Relaxed surfaces of Sr2BiSbO6 (P21/c)

Miller indices refer to the conventional cell with roughly a = 5.9 Å, b = 6.0 Å, c = 10.2 Å, beta = 124.8°. A slab's termination, or an adsorbate's site, needn't be the most stable one. Unless it was free, the lattice is the bulk crystal's, which may come from another functional.

A (10-1) slab (4 Bi, 24 O, 4 Sb and 8 Sr atoms), relaxed in r2SCAN:
40
Lattice="5.9997 0 0 0 8.356 0 0 0 26.8536" pbc="T T F"
O 2.281 8.291 8.022
O 1.93 4.247 8.382
O 5.946 2.267 8.646
Sr 3.284 2.087 8.709
Bi 0.398 0.015 8.779
Sr 3.315 6.263 9.001
Sb 0.236 4.127 9.244
O 5.953 6.095 9.274
O 4.36 4.032 9.84
O 4.051 0.413 10.446
O 1.135 0.271 10.801
O 0.826 3.912 11.071
O 2.776 6.408 11.395
Sr 5.588 1.912 11.88
Sb 2.867 8.348 11.929
Bi 2.86 4.182 11.996
Sr 0.089 6.309 11.962
O 2.932 1.894 12.527
O 4.553 7.963 13.089
O 4.658 4.697 13.43
O 1.658 7.879 13.424
O 1.554 4.614 13.765
O 5.932 2.326 14.327
Bi 5.86 0.039 14.857
Sb 5.866 4.228 14.925
Sr 3.089 6.267 14.891
Sr 2.588 2.308 14.974
O 5.776 6.168 15.458
O 3.826 0.308 15.782
O 4.135 3.95 16.052
O 1.051 3.807 16.408
O 1.36 0.188 17.014
Sb 3.236 0.093 17.609
O 2.954 6.482 17.579
Sr 0.315 6.314 17.853
Sr 0.284 2.133 18.144
Bi 3.398 4.206 18.075
O 2.946 1.953 18.208
O 4.93 8.329 18.471
O 5.28 4.286 18.832

A (111) slab (8 Bi, 48 O, 8 Sb and 16 Sr atoms), relaxed in r2SCAN with the first 32 atoms held:
80
Lattice="8.3917 0 0 -0.2155 11.8205 0 0 0 27.1588" pbc="T T F"
O 2.328 5.813 11.509
Sr 2.059 3.078 11.929
Sr 6.157 3.004 11.997
O 6.284 0.48 12.118
Bi 0.051 5.863 12.097
Sb 4.247 5.863 12.097
O 2.21 11.245 12.075
Bi -0.057 11.773 12.097
Sb 4.139 11.773 12.097
Sr 2.338 8.721 12.197
Sr 6.435 8.647 12.264
O 6.166 5.912 12.685
O 4.563 10.103 13.128
O 3.932 4.218 13.191
O 0.283 7.84 13.326
O 0.684 1.728 13.528
O 3.708 7.03 13.631
O 4.109 0.918 13.833
O 0.46 4.54 13.967
O 8.005 10.475 14.031
O 6.617 2.846 14.474
Sr 6.348 0.111 14.895
Sr 2.054 0.037 14.962
O 6.499 8.278 15.041
Sb 0.145 2.895 15.062
Bi 4.341 2.895 15.062
Sb 0.037 8.806 15.062
Bi 4.233 8.806 15.062
O 1.967 9.334 15.083
Sr 2.333 5.68 15.229
Sr 6.627 5.754 15.162
O 2.064 2.945 15.65
O 8.176 4.328 8.128
O 4.256 0.649 8.181
O 4.067 6.578 8.202
O 0.088 10.297 8.18
Sr 6.26 5.751 8.919
O 6.455 8.48 8.893
Bi 4.272 2.51 8.985
Sr 2.001 5.659 9.019
Bi 4.221 8.448 9.022
Sr 6.279 11.571 9.093
Sr 2.17 11.359 9.245
Sb 0.026 2.866 9.308
O 1.991 3.164 9.342
Sb -0.038 8.79 9.315
O 6.519 2.305 9.35
O 1.924 8.691 9.591
O 0.398 1.016 9.834
O -0.079 6.894 9.884
O 4.393 10.708 10.478
O 4.804 4.713 10.617
O 3.976 1.68 11.027
O 8.245 3.792 11.024
O 4.488 7.602 11.026
O 8.059 9.784 10.957
O 8.296 1.156 16.133
O 4.539 4.966 16.134
O 0.416 7.078 16.132
O 4.509 10.794 16.202
O 7.98 4.045 16.542
O 8.175 9.87 16.681
O 4.471 1.864 17.275
O 3.994 7.742 17.324
O 2.468 0.068 17.568
O 2.401 5.594 17.817
O 6.265 6.453 17.808
Sb 4.214 11.788 17.844
Sb 4.366 5.892 17.851
Sr 2.007 9.219 17.914
Bi 0.171 0.31 18.137
Sr 2.391 3.099 18.139
Sr 6.289 9.008 18.065
Sr 6.523 3.007 18.24
Bi 0.12 6.248 18.174
O 6.329 0.278 18.266
O 0.325 2.18 18.957
O 4.608 4.43 19.031
O 0.136 8.109 18.978
O 4.088 10.282 18.978

A (11-3) slab (8 Bi, 48 O, 8 Sb and 16 Sr atoms), relaxed in r2SCAN with the first 32 atoms held:
80
Lattice="8.3917 0 0 0.159 11.8614 0 0 0 26.895" pbc="T T F"
O 2.023 2.996 11.442
Sr 2.087 5.774 11.8
Sr 6.185 5.842 11.874
O 2.092 9.496 11.918
Sb 0.094 2.977 11.97
Bi 4.29 2.977 11.97
O 6.646 8.32 12.022
Sb 0.173 8.908 11.97
Bi 4.369 8.908 11.97
Sr 2.394 0.112 12.066
Sr 6.492 0.18 12.14
O 6.556 2.958 12.498
O 0.34 1.245 12.942
O 0.712 7.379 13.144
O 3.959 4.916 13.26
O 4.778 10.784 13.285
O 0.517 4.015 13.636
O 8.25 10.009 13.61
O 3.765 1.553 13.751
O 4.137 7.687 13.953
O 6.313 5.974 14.397
Sr 2.083 8.82 14.829
Sr 6.377 8.752 14.755
Bi 0.108 0.024 14.925
Sb 4.304 0.024 14.925
O 6.223 0.612 14.874
Bi 0.187 5.954 14.925
Sb 4.383 5.954 14.925
Sr 6.684 3.089 15.021
O 2.544 11.297 14.977
Sr 2.39 3.157 15.095
O 2.454 5.935 15.453
O 8.282 3.723 8.037
O 3.927 7.335 7.975
O 0.241 9.665 8.044
O 3.988 1.571 8.116
O 6.298 11.816 8.667
Sr 6.302 2.586 8.785
Bi 8.449 5.577 8.878
Bi 8.516 11.514 8.884
Sr 1.942 2.705 8.97
Sr 6.645 8.723 9.089
Sr 2.296 8.845 9.077
Sb 4.24 0.003 9.171
O 2.406 5.217 9.232
Sb 4.263 5.928 9.17
O 6.242 6.255 9.152
O 2.444 11.653 9.466
O 4.548 9.976 9.7
O 4.788 4.187 9.958
O 8.057 1.885 10.401
O 0.477 7.767 10.408
O 8.019 10.495 10.771
O 4.518 0.906 10.876
O 8.267 4.754 10.938
O 4.06 6.905 10.859
O 0.417 2.027 16.036
O 4.602 4.178 15.957
O 8.351 8.025 16.019
O 5.008 10.298 16.124
O 3.999 1.165 16.487
O 4.812 7.047 16.494
O 8.08 4.745 16.937
O 8.48 10.817 17.195
O 2.191 9.14 17.429
O 6.626 2.677 17.743
Sb 0.214 3.004 17.725
O 2.071 3.714 17.663
Sb 0.237 8.929 17.724
Sr 2.181 0.087 17.818
Sr 6.224 0.209 17.806
Sr 2.534 6.227 17.925
Bi 4.42 3.355 18.017
Bi 4.511 9.28 18.011
Sr 6.567 6.346 18.11
O 6.73 8.977 18.228
O 0.489 7.361 18.779
O 0.55 1.596 18.92
O 4.586 5.208 18.858
O 4.395 11.128 18.851

A (010) slab (6 Bi, 36 O, 6 Sb and 12 Sr atoms), relaxed in r2SCAN with the first 24 atoms held:
60
Lattice="5.8673 0 0 -0.0404 8.3559 0 0 0 33.122" pbc="T T F"
O 1.288 7.968 13.19
O 1.049 4.629 13.423
O 4.003 0.451 13.7
O 4.242 3.79 13.932
Sr 2.833 6.265 14.791
O 0.541 2.267 14.856
Bi 0 0 15.061
Sb -0.02 4.178 15.061
Sr 2.994 2.091 15.331
O 5.285 6.089 15.266
O 1.585 4.566 16.19
O 1.824 7.905 16.422
O 4.778 3.727 16.7
O 4.539 0.388 16.932
Sr 0.04 6.269 17.791
O 2.372 1.911 17.856
Sb 2.934 0 18.061
Bi 2.913 4.178 18.061
Sr 5.787 2.087 18.331
O 3.455 6.445 18.266
O 1.288 7.968 19.19
O 1.049 4.629 19.422
O 4.003 0.451 19.699
O 4.242 3.79 19.932
O 3.674 0.097 8.078
O 3.995 3.928 8.229
Sr 2.835 6.228 8.744
Bi 5.534 0.01 8.892
O 0.184 2.188 9.117
Sr 2.679 2.031 9.182
Sb 5.554 4.093 9.289
O 5.263 6.07 9.301
O 1.539 4.415 9.747
O 1.877 7.77 10.49
O 4.711 0.197 10.935
O 4.937 3.897 11.108
O 2.513 1.866 11.774
Sr 0.08 6.327 11.767
Sb 2.937 8.286 12.035
Bi 2.971 4.161 12.134
Sr 0.022 1.955 12.3
O 3.511 6.385 12.368
O 0.598 2.207 20.754
Sr 2.935 6.133 20.822
Bi 0.017 8.339 20.988
Sb 0.024 4.108 21.087
O 5.427 6.044 21.348
Sr 3.034 2.149 21.355
O 1.983 8.075 22.014
O 1.757 4.375 22.187
O 4.831 3.592 22.632
O 4.493 0.237 23.375
O 2.349 1.892 23.821
Sb 2.6 8.271 23.833
Sr 5.592 6.209 23.94
O 3.097 6.366 24.005
Bi 2.581 4.188 24.23
Sr 5.789 2.05 24.378
O 1.041 8.106 24.893
O 0.72 4.275 25.044
